Relaxed point defects in Li2In2BeMg3Te8 (P1)

Each is one defect in a periodic cell, named by the atoms that it adds and removes. Nearby atoms may have rearranged, and its site needn't be the most stable one. Unless it was free, the lattice is the bulk crystal's, which may come from another functional.

Te in place of one Li atom (Be3In6Li5Mg9Te25, charge +3), relaxed in r2SCAN+rVV10:
48
Lattice="0.0235 7.7078 -7.3126 8.9769 0.0228 -7.3177 -8.9575 -7.6948 -7.2698" pbc="T T T"
Te 0.051 -1.267 -18.382
In 0.13 1.57 -18.21
Te -2.538 -2.697 -15.49
Te 4.354 1.478 -15.489
Te 0.256 -6.31 -15.399
Te 0.232 1.81 -15.369
Te 6.814 5.307 -15.31
Te 0.075 -1.268 -15.209
Mg -2.236 -5.358 -14.561
In -4.791 -1.184 -14.524
Mg -2.384 2.699 -14.472
Be 2.439 2.678 -14.549
Te 2.376 -5.199 -12.121
Te 0.075 -1.243 -12.146
Te 2.45 2.592 -12.118
Te 6.758 2.438 -11.871
Te -2.31 -5.218 -11.802
Te -4.5 -1.191 -11.778
Te 4.409 6.475 -11.822
Te 4.544 -1.272 -11.724
Te -2.255 2.58 -11.734
Mg -2.228 -2.551 -11.122
Mg 6.568 5.027 -11.085
Mg -6.564 -2.784 -11.01
Mg 2.299 -2.657 -11.046
In 0.174 1.459 -11.037
Li -4.581 -6.417 -10.911
Li -4.475 1.313 -10.857
Li 4.495 1.287 -10.928
Mg 2.207 5.096 -10.934
Te -2.204 -2.503 -8.315
Te -4.697 -6.282 -8.191
Te 2.172 -2.786 -8.245
Te 0.254 1.361 -8.238
Te 4.271 1.397 -8.23
Te -6.43 -2.896 -8.145
Te 2.08 4.891 -8.129
Li 0.072 -1.238 -7.357
Be 2.257 2.528 -7.363
In 4.332 -1.255 -7.302
Mg -2.143 2.58 -7.333
Be -6.729 -5.246 -7.232
In -4.326 -1.111 -7.146
Li 0.094 6.488 -7.076
Te 2.3 2.461 -4.892
Te -0.002 -1.323 -4.643
In 0.122 1.246 -3.644
Mg -2.147 -2.527 -3.451

Te in place of one Li atom (Be3In6Li5Mg9Te25, charge -1), loosely relaxed in r2SCAN+rVV10:
48
Lattice="0.0235 7.7078 -7.3126 8.9769 0.0228 -7.3177 -8.9575 -7.6948 -7.2698" pbc="T T T"
Te 0.104 -1.444 -19.328
In -0.014 1.113 -18.169
Te 0.493 2.711 -15.679
Te 6.901 5.197 -15.558
Te 0.199 -6.292 -15.475
Te -0.77 0.102 -15.516
Te 4.398 1.398 -15.507
Te 2.039 -2.804 -15.387
Te -2.328 -2.552 -15.439
Mg -2.289 2.385 -14.664
Be 2.614 2.775 -14.551
Mg -2.138 -5.128 -14.479
In -4.673 -1.293 -14.524
Te 2.2 -5.3 -12.124
Te 2.435 2.491 -12.115
Te 0.064 -1.404 -11.935
Te -2.199 2.448 -11.859
Te 6.709 2.447 -11.881
Te 4.396 -1.391 -11.775
Te 4.603 6.44 -11.766
Te -2.294 -5.2 -11.741
Te -4.491 -1.347 -11.736
In 0.164 1.202 -11.039
Li -4.538 1.27 -10.963
Mg 2.328 5.032 -11.039
Mg 6.832 5.06 -10.953
Li -4.556 -6.422 -10.872
Mg 2.169 -2.817 -10.865
Li 4.489 1.163 -10.925
Mg -6.705 -2.737 -10.834
Mg -2.158 -2.564 -10.84
Te -4.831 -6.354 -8.156
Te 0.3 1.334 -8.198
Te 4.424 1.52 -8.196
Te 2.178 4.842 -8.243
Te 2.528 -2.57 -8.073
Te -2.388 -2.549 -8.078
Li 0.076 -1.35 -7.433
Mg -2.139 2.519 -7.351
Be 2.294 2.536 -7.352
Li 0.155 6.46 -7.441
Be -6.761 -5.155 -7.271
In -4.736 -1.325 -7.259
In 4.692 -1.088 -7.24
Te 2.328 2.483 -4.876
Te 0.058 -1.347 -4.659
Mg -2.223 -2.617 -3.718
In 0.109 1.269 -3.701

Te in place of one Li atom (Be3In6Li5Mg9Te25, charge +2, atomic moments summing to 0.6 μB), loosely relaxed in r2SCAN+rVV10:
48
Lattice="0.0235 7.7078 -7.3126 8.9769 0.0228 -7.3177 -8.9575 -7.6948 -7.2698" pbc="T T T"
Te -0.034 -1.261 -18.352
In 0.175 1.561 -18.173
Te -2.653 -2.933 -15.528
Te -4.582 1.369 -15.479
Te 4.403 1.455 -15.506
Te 0.364 1.841 -15.364
Te 6.808 5.322 -15.323
Te -0.367 -1.129 -15.179
Be 2.53 2.712 -14.571
Mg -2.178 -5.465 -14.474
In -4.746 -1.264 -14.546
Mg -2.263 2.714 -14.546
Te -0.023 -1.225 -12.151
Te 2.4 -5.203 -12.124
Te 2.465 2.599 -12.126
Te 6.769 2.416 -11.906
Te 4.516 -1.253 -11.75
Te -4.551 -1.227 -11.786
Te -2.245 2.608 -11.784
Te 4.387 6.483 -11.847
Te -2.279 -5.213 -11.737
Mg 2.256 -2.637 -11.114
In 0.165 1.454 -11.069
Mg 6.519 4.997 -11.1
Mg -2.272 -2.535 -11.045
Li -4.584 -6.416 -10.893
Mg -6.624 -2.765 -10.891
Li -4.441 1.294 -10.884
Li 4.501 1.293 -10.922
Mg 2.205 5.09 -10.922
Te 2.206 -2.773 -8.287
Te -2.118 -2.426 -8.267
Te 0.283 1.372 -8.257
Te 4.303 1.423 -8.213
Te -8.654 -6.34 -8.073
Te -6.461 -2.912 -8.103
Te 2.034 4.91 -8.122
Mg -2.123 2.579 -7.369
Be 2.263 2.566 -7.365
Be -6.621 -5.229 -7.253
Li 0.156 -1.207 -7.335
In 4.32 -1.235 -7.339
In -4.384 -1.19 -7.202
Li 0.079 6.509 -7.045
Te 2.304 2.504 -4.884
Te -0.003 -1.318 -4.628
In 0.142 1.259 -3.635
Mg -2.184 -2.508 -3.47

Te in place of one Mg atom (Be3In6Li6Mg8Te25, charge +2), relaxed in r2SCAN+rVV10:
48
Lattice="0.0235 7.7078 -7.3126 8.9769 0.0228 -7.3177 -8.9575 -7.6948 -7.2698" pbc="T T T"
Te 0.023 -1.288 -19.243
In 0.114 1.322 -18.271
Te 2.16 -2.79 -15.481
Te 0.25 1.441 -15.458
Te 4.296 1.423 -15.489
Te 0.212 -6.214 -15.416
Te -2.19 -2.448 -15.425
Te 6.772 5.267 -15.376
Li 0.097 -1.172 -14.651
Mg -2.236 2.529 -14.693
Be 2.273 2.561 -14.613
Mg -2.234 -5.074 -14.539
In -4.549 -1.265 -14.546
Te 2.309 -5.169 -12.151
Te 2.369 2.537 -12.147
Te 0.062 -1.259 -11.912
Te 6.722 2.56 -11.868
Te -2.26 -5.158 -11.765
Te -4.463 -1.273 -11.756
Te 4.273 -1.174 -11.842
Te -2.265 2.25 -11.83
Te 4.491 6.466 -11.779
Mg -6.719 -2.633 -10.964
Li -4.505 -6.386 -10.871
Mg 2.141 -2.747 -10.885
Mg -2.179 -2.545 -10.891
Li -4.658 1.246 -10.876
In 0.238 1.295 -10.879
Li 4.494 1.393 -10.882
Mg 2.346 4.997 -10.901
Mg 6.763 5.169 -10.911
Te -4.706 -6.313 -8.155
Te 4.307 1.43 -8.185
Te 2.188 -2.809 -8.111
Te -2.195 -2.488 -8.082
Te 0.259 1.436 -8.1
Te 2.212 4.898 -8.144
In -4.613 -1.303 -7.417
Li 0.082 -1.203 -7.389
Li 0.201 6.555 -7.371
Be -6.7 -5.128 -7.301
Mg -2.231 2.473 -7.319
Be 2.296 2.587 -7.297
In 4.275 -1.19 -7.229
Te 2.378 2.538 -4.839
Te 0.178 -1.18 -4.613
Te -2.272 -2.581 -3.675
In 0.133 1.489 -3.611

Te in place of one Mg atom (Be3In6Li6Mg8Te25, charge +1, atomic moments summing to 0.6 μB), loosely relaxed in r2SCAN+rVV10:
48
Lattice="0.0235 7.7078 -7.3126 8.9769 0.0228 -7.3177 -8.9575 -7.6948 -7.2698" pbc="T T T"
Te 0.025 -1.27 -19.243
In 0.123 1.328 -18.262
Te 2.147 -2.783 -15.475
Te 0.265 1.438 -15.452
Te 4.307 1.449 -15.476
Te 6.752 5.275 -15.512
Te 0.208 -6.223 -15.386
Te -2.192 -2.442 -15.423
Mg -2.235 2.504 -14.684
Li 0.089 -1.175 -14.604
Be 2.283 2.586 -14.607
Mg -2.247 -5.074 -14.535
In -4.562 -1.265 -14.54
Te 2.322 -5.17 -12.142
Te 2.361 2.542 -12.127
Te 0.08 -1.281 -11.859
Te -2.278 2.097 -11.877
Te 4.253 -1.157 -11.819
Te 6.728 2.544 -11.848
Te 4.504 6.464 -11.76
Te -2.25 -5.133 -11.749
Te -4.477 -1.291 -11.747
Mg -6.742 -2.621 -10.951
Li -4.501 -6.385 -10.881
Mg -2.186 -2.522 -10.854
Li -4.668 1.223 -10.85
In 0.228 1.298 -10.857
Mg 2.354 5.008 -10.876
Mg 6.77 5.162 -10.925
Mg 2.177 -2.757 -10.847
Li 4.493 1.395 -10.843
Te -4.719 -6.314 -8.166
Te 2.192 -2.787 -8.085
Te -2.23 -2.486 -8.061
Te 4.3 1.413 -8.14
Te 0.237 1.459 -8.081
Te 2.201 4.901 -8.118
In -4.65 -1.264 -7.355
Li 0.092 -1.182 -7.374
Li 0.094 6.509 -7.393
Be -6.709 -5.123 -7.293
Mg -2.234 2.611 -7.317
Be 2.294 2.579 -7.279
In 4.39 -1.259 -7.233
Te 2.369 2.558 -4.814
Te 0.279 -1.13 -4.632
Te -2.23 -2.647 -4.21
In 0.134 1.47 -3.583

Te in place of one Be atom (Be2In6Li6Mg9Te25, charge +2), relaxed in r2SCAN+rVV10:
48
Lattice="0.0235 7.7078 -7.3126 8.9769 0.0228 -7.3177 -8.9575 -7.6948 -7.2698" pbc="T T T"
Te 0.013 -1.253 -19.201
In 0.024 1.282 -18.127
Te -0.08 -6.525 -15.577
Te -4.257 1.203 -15.632
Te -2.099 -2.59 -15.477
Te 2.157 -2.314 -15.546
Te 4.333 1.523 -15.542
Te 6.766 5.338 -15.493
Te 0.292 1.417 -15.351
In -4.474 -1.471 -14.588
Be 2.324 2.609 -14.598
Mg -2.381 -5.174 -14.548
Li -0.084 -1.123 -14.486
Mg -2.071 2.677 -14.51
Te 2.387 2.52 -12.143
Te 6.643 2.521 -11.916
Te -2.233 -5.136 -11.779
Te -4.489 -1.293 -11.833
Te 0.014 -1.249 -11.836
Te 4.481 -1.24 -11.77
Te -2.225 2.547 -11.775
Te 4.487 6.435 -11.767
Te 2.381 -5.15 -11.738
Li -4.518 -6.399 -11.062
Mg -6.74 -2.63 -11.054
Mg 2.272 5.024 -10.979
Mg 6.751 5.107 -10.983
Mg -2.222 -2.522 -10.888
Li -4.337 1.182 -10.897
Li 4.446 1.294 -10.895
In 0.156 1.382 -10.931
Mg 2.232 -2.473 -10.844
Te 4.211 1.367 -8.181
Te 2.224 4.87 -8.189
Te 2.173 -2.782 -8.097
Te -2.228 -2.437 -8.134
Te 0.206 1.462 -8.134
Li 0.076 -1.163 -7.371
Mg -2.214 2.671 -7.373
Te -6.686 -5.121 -7.308
Be 2.243 2.56 -7.307
Li 0.135 6.323 -7.297
In 4.364 -1.272 -7.234
In -4.462 -1.097 -7.201
Te 2.286 2.522 -4.822
Te 0.036 -1.366 -4.657
In 0.015 1.265 -3.866
Mg -2.219 -2.538 -3.614

Te in place of one Be atom (Be2In6Li6Mg9Te25, charge +1, atomic moments summing to 0.6 μB), relaxed in r2SCAN+rVV10:
48
Lattice="0.0235 7.7078 -7.3126 8.9769 0.0228 -7.3177 -8.9575 -7.6948 -7.2698" pbc="T T T"
Te -0.032 -1.264 -19.249
Te 2.341 2.5 -18.938
In -0.033 1.253 -18.104
Te -4.162 1.078 -15.711
Te 2.071 -2.244 -15.632
Te 0.149 -6.374 -15.53
Te -2.087 -2.636 -15.473
Te 4.358 1.569 -15.505
Te 6.774 5.349 -15.504
Te 0.276 1.451 -15.329
Mg -2.259 -5.26 -14.618
In -4.469 -1.522 -14.624
Be 2.319 2.631 -14.598
Li -0.127 -1.093 -14.465
Mg -2.121 2.631 -14.521
Te 2.36 2.518 -12.134
Te -4.497 -1.296 -11.86
Te 6.642 2.491 -11.898
Te -2.254 -5.158 -11.836
Te 0.011 -1.286 -11.81
Te 4.436 -1.272 -11.809
Te -2.26 2.539 -11.772
Te 4.481 6.414 -11.768
Li -4.538 -6.399 -11.102
Mg -6.765 -2.628 -11.103
Mg 2.239 5.032 -10.987
Mg 6.742 5.077 -10.971
Mg -2.249 -2.56 -10.904
Li -4.379 1.175 -10.857
Li 4.427 1.263 -10.903
In 0.125 1.361 -10.944
Mg 2.229 -2.539 -10.808
Te 4.24 1.368 -8.182
Te 2.195 4.853 -8.194
Te 2.146 -2.744 -8.053
Te -2.315 -2.471 -8.146
Te 0.198 1.44 -8.144
Li -0.013 -1.182 -7.371
Li 0.143 6.448 -7.366
In -4.566 -1.076 -7.263
Be 2.241 2.54 -7.322
Mg -2.19 2.69 -7.344
In 4.368 -1.27 -7.232
Te -6.109 -4.822 -7.098
Te 2.257 2.513 -4.851
Te 0.012 -1.339 -4.651
In 0.017 1.276 -3.745
Mg -2.243 -2.531 -3.633

Te in place of one In atom (Be3In5Li6Mg9Te25, charge +3), loosely relaxed in r2SCAN+rVV10:
48
Lattice="0.0235 7.7078 -7.3126 8.9769 0.0228 -7.3177 -8.9575 -7.6948 -7.2698" pbc="T T T"
Te 0.024 -1.377 -19.126
In 0.062 1.226 -18.212
Te 0.248 -5.92 -15.609
Te 4.228 2.319 -15.552
Te 6.993 5.692 -15.613
Te -4.635 1.22 -15.451
Te 2.134 -3.109 -15.386
Te 0.176 1.413 -15.388
Te -2.172 -2.466 -15.3
Mg -2.324 -5.13 -14.601
In -4.565 -1.387 -14.425
Li 0.126 -1.234 -14.437
Mg -2.316 2.303 -14.409
Be 2.041 2.574 -14.431
Te 2.302 -5.362 -12.09
Te 2.275 2.566 -12.067
Te 4.464 -1.316 -12.046
Te 6.716 2.539 -11.901
Te -2.295 -5.315 -11.824
Te 4.528 6.389 -11.767
Te 0.023 -1.293 -11.677
Te -2.318 2.527 -11.677
Te -4.531 -1.287 -11.602
Mg 2.231 -2.795 -11.211
Li 4.457 1.294 -11.081
Mg -2.261 -2.689 -11.047
Li -4.547 -6.485 -10.862
Mg -6.748 -2.775 -10.944
In 0.073 1.382 -10.868
Mg 2.272 5.092 -10.912
Li -4.541 1.279 -10.82
Mg 6.753 5.084 -10.802
Te 2.752 -3.01 -8.38
Te 4.225 1.429 -8.331
Te -2.287 -2.761 -8.162
Te 0.156 1.535 -8.095
Te 2.178 4.938 -8.133
Te -4.592 -1.34 -7.52
Li -0.296 -1.003 -7.372
Be 2.259 2.604 -7.353
Mg -2.052 3.095 -7.281
Be -6.583 -5.427 -7.186
In 4.611 -1.075 -7.189
Li 0.312 6.753 -7.227
Te 2.421 2.476 -4.911
Te 0.11 -1.301 -4.739
In 0.139 1.337 -3.84
Mg -2.118 -2.513 -3.724

Te in place of one In atom (Be3In5Li6Mg9Te25, charge +2, atomic moments summing to 0.6 μB), relaxed in r2SCAN+rVV10:
48
Lattice="0.0235 7.7078 -7.3126 8.9769 0.0228 -7.3177 -8.9575 -7.6948 -7.2698" pbc="T T T"
Te 0.044 -1.306 -19.185
In 0.106 1.303 -18.253
Te 0.249 -6.055 -15.502
Te -4.632 1.306 -15.47
Te 4.286 1.746 -15.487
Te 6.783 5.408 -15.544
Te 2.116 -3 -15.419
Te -2.197 -2.478 -15.402
Te 0.213 1.457 -15.433
Mg -2.306 -5.123 -14.587
Li 0.072 -1.179 -14.598
In -4.556 -1.334 -14.488
Mg -2.266 2.433 -14.513
Be 2.178 2.629 -14.545
Te 2.349 -5.239 -12.087
Te 2.298 2.579 -12.119
Te 0.044 -1.261 -11.872
Te 4.48 -1.284 -11.888
Te -2.276 -5.22 -11.803
Te -2.279 2.502 -11.758
Te 6.727 2.536 -11.84
Te 4.494 6.426 -11.796
Te -4.494 -1.285 -11.672
Mg -6.732 -2.714 -10.976
Mg 2.188 -2.717 -11.015
Mg -2.193 -2.595 -10.996
Li 4.436 1.351 -11.007
Li -4.525 -6.444 -10.89
Li -4.51 1.268 -10.869
In 0.112 1.358 -10.909
Mg 2.285 5.074 -10.902
Mg 6.753 5.144 -10.911
Te 4.253 1.4 -8.265
Te 2.257 -2.813 -8.216
Te -2.122 -2.573 -8.127
Te 0.206 1.475 -8.118
Te 2.18 4.93 -8.123
Te -4.568 -1.273 -7.397
In 4.379 -1.216 -7.25
Li 0.156 -1.122 -7.313
Be 2.27 2.589 -7.34
Mg -2.151 2.771 -7.277
Li 0.121 6.594 -7.333
Be -6.594 -5.324 -7.195
Te 2.381 2.496 -4.879
Te 0.081 -1.285 -4.611
Mg -2.129 -2.58 -3.666
In 0.138 1.342 -3.731

Li in place of one Te atom (Be3In6Li7Mg9Te23, charge +1), relaxed in r2SCAN+rVV10:
48
Lattice="0.0235 7.7078 -7.3126 8.9769 0.0228 -7.3177 -8.9575 -7.6948 -7.2698" pbc="T T T"
Te 0.098 -0.835 -19.132
In 0.639 2.033 -18.218
Te 0.247 -6.265 -15.457
Te 2.129 -2.673 -15.536
Te -2.127 -2.448 -15.522
Te 4.274 1.407 -15.361
Te 0.242 1.481 -15.381
Te 6.715 5.25 -15.395
Te -4.616 1.459 -15.304
In -4.511 -1.368 -14.7
Mg -2.234 -5.059 -14.512
Li 0.052 -1.103 -14.547
Be 2.232 2.57 -14.465
Mg -2.1 2.687 -14.507
Li -6.773 0.46 -13.152
Te 2.408 2.513 -12.017
Te -4.605 -1.102 -11.875
Te -2.146 -5.095 -11.757
Te 0.014 -1.339 -11.831
Te 6.722 2.6 -11.77
Te 4.305 -1.527 -11.745
Te -2.171 2.528 -11.726
Te 4.455 6.516 -11.729
Mg 6.845 5.312 -11.067
Mg -6.845 -2.533 -11.04
Mg -2.342 -2.487 -10.961
Li 4.484 1.125 -10.91
In 0.193 1.281 -10.871
Mg 2.252 5.053 -10.941
Li -4.41 -6.297 -10.839
Mg 2.065 -2.941 -10.847
Li -4.351 1.334 -10.711
Te -2.26 -2.43 -8.178
Te 4.321 1.426 -8.169
Be -6.684 -5.045 -8.077
Te 2.177 -2.817 -8.053
Te 0.244 1.439 -8.061
Te 2.151 4.918 -8.138
Li 0.055 -1.207 -7.324
Be 2.305 2.572 -7.288
Li 0.002 6.451 -7.278
In -4.597 -1.306 -7.213
In 4.331 -1.224 -7.214
Mg -2.238 2.56 -7.249
Te 2.363 2.591 -4.797
Te -0.011 -1.315 -4.581
In 0.113 1.317 -3.745
Mg -2.249 -2.556 -3.533

Li in place of one Te atom (Be3In6Li7Mg9Te23, charge +3), relaxed in r2SCAN+rVV10:
48
Lattice="0.0235 7.7078 -7.3126 8.9769 0.0228 -7.3177 -8.9575 -7.6948 -7.2698" pbc="T T T"
Te -0.032 -1.177 -19.24
In -0.013 1.454 -18.178
Te 4.091 1.35 -15.65
Te 0.067 -6.351 -15.496
Te 1.993 -2.818 -15.459
Te -2.216 -2.555 -15.494
Te 0.127 1.448 -15.392
In -4.524 -1.366 -14.607
Mg -2.39 2.457 -14.582
Be 2.187 2.571 -14.608
Mg -2.308 -5.172 -14.529
Li -0.029 -1.181 -14.55
Li -7.311 -0.254 -13.851
Te 2.173 -5.176 -12.196
Te 2.353 2.58 -12.175
Te 6.754 2.624 -12.014
Te -2.399 -5.134 -11.759
Te 0.031 -1.266 -11.813
Te -4.528 -1.227 -11.812
Te 4.554 -1.189 -11.84
Te -2.306 2.598 -11.777
Te 4.419 6.5 -11.657
Mg 2.334 -2.62 -11.096
Li -4.609 1.347 -11.068
In 0.094 1.405 -11.086
Li 4.458 1.355 -10.98
Mg 6.738 5.205 -10.979
Mg -6.782 -2.513 -10.879
Mg -2.253 -2.515 -10.919
Mg 2.177 5.029 -10.908
Li -4.657 -6.311 -10.849
Te 2.234 -2.878 -8.302
Te 4.19 1.429 -8.215
Te 0.178 1.544 -8.247
Te -4.846 -6.367 -8.146
Te -2.394 -2.509 -8.078
Te 2.056 4.976 -8.13
Li 0.064 -1.211 -7.781
Be -6.9 -5.159 -7.359
In -4.853 -1.29 -7.291
Mg -2.406 1.811 -7.323
Be 2.248 2.653 -7.34
In 3.67 -0.978 -6.963
Li 0.056 3.994 -6.178
Mg -2.058 -2.47 -5.105
Te 0.308 -1.135 -4.951
Te 2.247 2.677 -4.858
In 0.087 1.32 -3.68

Li in place of one Te atom (Be3In6Li7Mg9Te23, charge -1), relaxed in r2SCAN+rVV10:
48
Lattice="0.0235 7.7078 -7.3126 8.9769 0.0228 -7.3177 -8.9575 -7.6948 -7.2698" pbc="T T T"
Te -0.03 -1.361 -19.197
In 0.11 1.284 -18.273
Te 0.294 1.463 -15.474
Te 0.138 -6.237 -15.442
Te 2.261 -2.794 -15.407
Te -2.187 -2.33 -15.366
Te 4.404 1.391 -15.353
Be 2.354 2.637 -14.662
Mg -2.31 -4.985 -14.584
Li 0.19 -1.156 -14.575
Mg -2.211 2.533 -14.623
In -4.662 -1.28 -14.546
Te 2.153 2.6 -12.169
Te 2.317 -5.189 -12.104
Te 6.755 2.533 -11.962
Te 4.449 6.337 -11.874
Te -2.287 -5.214 -11.796
Te 0.098 -1.389 -11.843
Te -2.284 2.398 -11.847
Te -4.525 -1.326 -11.736
Te 4.637 -1.406 -11.562
Li 4.249 1.379 -11.122
Mg 2.188 5.108 -10.952
Li -4.518 -6.555 -10.921
Mg -6.753 -2.719 -10.909
Mg -2.21 -2.588 -10.879
In 0.066 1.234 -10.898
Mg 6.644 5.105 -10.851
Mg 2.298 -2.694 -10.781
Li -4.545 1.23 -10.804
Mg -2.292 4.637 -10.102
Li 6.385 0.213 -9.898
Te 4.319 1.581 -8.338
Te -4.731 -6.319 -8.165
Te -2.109 -2.508 -8.098
Te 0.275 1.3 -8.089
Te 2.029 4.973 -8.142
Te 2.546 -2.733 -8.046
Mg -2.115 2.867 -7.61
In 5.232 -1.362 -7.461
Be 2.26 2.609 -7.435
Li -0.241 6.418 -7.388
Be -6.723 -5.147 -7.259
Li 0.274 -1.372 -7.084
In -4.46 -1.306 -7.111
Te 2.387 2.483 -4.909
Te -0.268 -1.373 -4.259
In 0.164 1.34 -3.717

Li in place of one Te atom (Be3In6Li7Mg9Te23, charge +2, atomic moments summing to 0.5 μB), relaxed in r2SCAN+rVV10:
48
Lattice="0.0235 7.7078 -7.3126 8.9769 0.0228 -7.3177 -8.9575 -7.6948 -7.2698" pbc="T T T"
Te -0.013 -1.231 -19.186
In 0.001 1.421 -18.176
Te 4.1 1.345 -15.652
Te 0.076 -6.292 -15.522
Te 2.018 -2.819 -15.464
Te -2.175 -2.499 -15.451
Te 0.13 1.405 -15.392
Be 2.158 2.608 -14.654
Mg -2.327 -5.133 -14.551
In -4.532 -1.347 -14.637
Mg -2.362 2.447 -14.585
Li 0.02 -1.184 -14.534
Li -7.433 -0.279 -13.877
Te 2.177 -5.198 -12.2
Te 2.336 2.592 -12.211
Te 6.798 2.616 -12.059
Te -2.376 -5.156 -11.764
Te -4.518 -1.263 -11.821
Te 0.019 -1.276 -11.821
Te 4.481 -1.195 -11.841
Te -2.309 2.539 -11.78
Te 4.471 6.459 -11.649
Li -4.618 1.303 -11.064
In 0.123 1.393 -11.076
Mg 2.282 -2.659 -11.031
Li 4.471 1.39 -11.042
Mg -6.746 -2.582 -10.889
Mg -2.247 -2.539 -10.906
Mg 2.264 5.035 -10.908
Mg 6.722 5.174 -10.937
Li -4.614 -6.391 -10.842
Te 2.327 -2.898 -8.309
Te 0.223 1.52 -8.252
Te 4.255 1.574 -8.332
Te -4.829 -6.337 -8.143
Te -2.372 -2.512 -8.056
Te 2.01 5.051 -8.132
Li 0.134 -1.291 -7.723
Be -6.879 -5.155 -7.359
Mg -2.381 1.862 -7.385
Be 2.322 2.722 -7.428
In -4.836 -1.278 -7.295
In 3.133 -0.608 -6.773
Li 0.106 3.989 -6.162
Mg -2.153 -2.508 -5.048
Te 0.231 -1.227 -4.851
Te 2.296 2.622 -4.905
In 0.109 1.294 -3.714

Li in place of one In atom (Be3In5Li7Mg9Te24, charge -1, atomic moments summing to 0.6 μB), loosely relaxed in r2SCAN+rVV10:
48
Lattice="0.0235 7.7078 -7.3126 8.9769 0.0228 -7.3177 -8.9575 -7.6948 -7.2698" pbc="T T T"
Te 0.12 -1.307 -19.115
In 0.164 1.345 -18.226
Te -4.636 1.327 -15.49
Te 4.261 1.529 -15.531
Te 0.244 -6.254 -15.441
Te -2.087 -2.478 -15.44
Te 0.241 1.453 -15.419
Te 6.787 5.332 -15.416
Mg -2.233 -5.137 -14.609
In -4.496 -1.318 -14.562
Li 0.337 -1.237 -14.648
Mg -2.246 2.598 -14.61
Be 2.3 2.655 -14.649
Te 2.346 2.532 -12.151
Te 2.325 -5.144 -12.143
Te 0.08 -1.312 -11.901
Te 6.694 2.519 -11.853
Te -2.249 -5.23 -11.82
Te -4.434 -1.275 -11.787
Te 4.481 -1.277 -11.8
Te -2.236 2.535 -11.816
Te 4.476 6.407 -11.801
In 0.123 1.319 -10.977
Mg 2.24 5.026 -10.961
Mg 6.777 5.132 -10.952
Li -4.534 -6.434 -10.915
Mg -6.622 -2.714 -10.909
Mg -2.166 -2.6 -10.923
Mg 2.339 -2.624 -10.91
Li 4.442 1.212 -10.936
Li -4.515 1.318 -10.892
Te -6.37 -2.876 -8.153
Te -2.487 -2.506 -8.184
Te 4.265 1.412 -8.195
Te 0.162 1.472 -8.156
Te 2.229 4.899 -8.161
Te 2.048 -2.709 -8.112
Mg -2.353 2.625 -7.357
Be -6.669 -5.147 -7.313
In 4.317 -1.272 -7.301
Li -0.15 -1.146 -7.321
Be 2.244 2.559 -7.335
Li 0.15 6.502 -7.266
Li -4.652 -0.951 -7.121
Te 2.308 2.486 -4.864
Te -0.007 -1.327 -4.581
In 0.075 1.299 -3.672
Mg -2.303 -2.54 -3.565

Mg in place of one Te atom (Be3In6Li6Mg10Te23, charge +2), loosely relaxed in r2SCAN+rVV10:
48
Lattice="0.0235 7.7078 -7.3126 8.9769 0.0228 -7.3177 -8.9575 -7.6948 -7.2698" pbc="T T T"
Te 0.021 -1.288 -19.084
In -0.097 1.356 -18.261
Mg 3.369 0.805 -17.036
Te 6.737 5.301 -15.558
Te 0.31 1.38 -15.434
Te 0.257 -6.363 -15.315
Te 2.217 -2.932 -15.312
Te -2.196 -2.489 -15.291
Te -4.615 1.301 -15.342
Mg -2.197 -5.171 -14.558
Li 0.158 -1.298 -14.568
In -4.623 -1.426 -14.495
Mg -2.184 2.644 -14.496
Be 1.72 3.001 -14.4
Li -4.376 1.186 -12.653
Te 2.297 2.591 -12.146
Te 4.428 -1.139 -12.024
Te 2.28 -5.181 -11.885
Te -0.023 -1.261 -11.867
Te -2.395 -5.103 -11.767
Te -2.3 2.543 -11.674
Te 6.749 2.537 -11.735
Te 4.484 6.418 -11.684
Te -4.602 -1.303 -11.616
Mg 2.289 -2.488 -11.029
In 0.102 1.339 -10.917
Li 4.431 1.287 -10.928
Mg 2.226 5.069 -10.874
Li -4.565 -6.435 -10.81
Mg -6.833 -2.809 -10.755
Mg -2.204 -2.512 -10.763
Mg 6.742 5.142 -10.786
Te 2.293 -2.749 -8.222
Te 4.354 1.364 -8.173
Te 0.355 1.324 -8.115
Te 2.137 4.821 -8.087
Te -2.263 -2.462 -8.042
In -4.69 -0.922 -7.579
Li 0.081 -1.286 -7.315
Be 2.36 2.49 -7.281
Li 0.05 6.432 -7.251
Be -6.682 -5.252 -7.204
In 4.43 -1.248 -7.141
Mg -1.524 2.977 -7.005
Te 2.322 2.476 -4.794
Te 0.034 -1.305 -4.577
Mg -2.331 -2.444 -3.742
In 0.135 1.263 -3.548

Mg in place of one Te atom (Be3In6Li6Mg10Te23, charge +4), loosely relaxed in r2SCAN+rVV10:
48
Lattice="0.0235 7.7078 -7.3126 8.9769 0.0228 -7.3177 -8.9575 -7.6948 -7.2698" pbc="T T T"
Te 0.06 -1.362 -19.195
In 0.173 1.273 -18.458
Te 6.744 5.54 -15.604
Te 0.308 -6.179 -15.481
Te 2.152 -2.664 -15.476
Te 0.493 1.343 -15.537
Te -2.368 -2.506 -15.384
Mg -2.199 -5.189 -14.658
Mg -2.077 2.36 -14.675
Li -0.254 -1.225 -14.649
In -4.665 -1.175 -14.5
Be 1.711 3.112 -14.486
Mg 2.155 -0.092 -13.493
Te 2.367 -5.133 -12.157
Te 4.459 -1.212 -12.161
Te 2.353 2.597 -12.246
Te -2.251 -5.318 -11.874
Te 0.1 -1.133 -11.882
Te -2.245 2.647 -11.894
Te 6.811 2.557 -11.892
Te 4.523 6.421 -11.758
Te -4.447 -1.182 -11.686
Mg -2.21 -2.674 -11.239
Mg -6.654 -2.678 -11.034
Mg 2.281 -2.66 -11
Li -4.444 1.387 -10.989
Li 4.579 1.366 -11.026
Li -4.523 -6.441 -10.879
In 0.065 1.538 -10.885
Mg 6.77 5.13 -10.859
Mg 2.276 5.182 -10.872
Te -1.823 -2.715 -8.413
Te 4.341 1.431 -8.321
Te -4.647 -6.228 -8.168
Te 2.236 -2.605 -8.244
Te 0.375 1.483 -8.149
Te 2.144 4.959 -8.121
In -4.242 -2.299 -7.399
Be 2.426 2.628 -7.374
Be -6.683 -5.101 -7.298
Li 0.099 -1.081 -7.337
Li 0.101 6.637 -7.34
In 4.39 -1.118 -7.184
Mg -1.356 3.293 -7.044
Te 2.443 2.517 -4.903
Te 0.091 -1.254 -4.67
Mg -2.147 -2.431 -3.687
In 0.215 1.352 -3.691
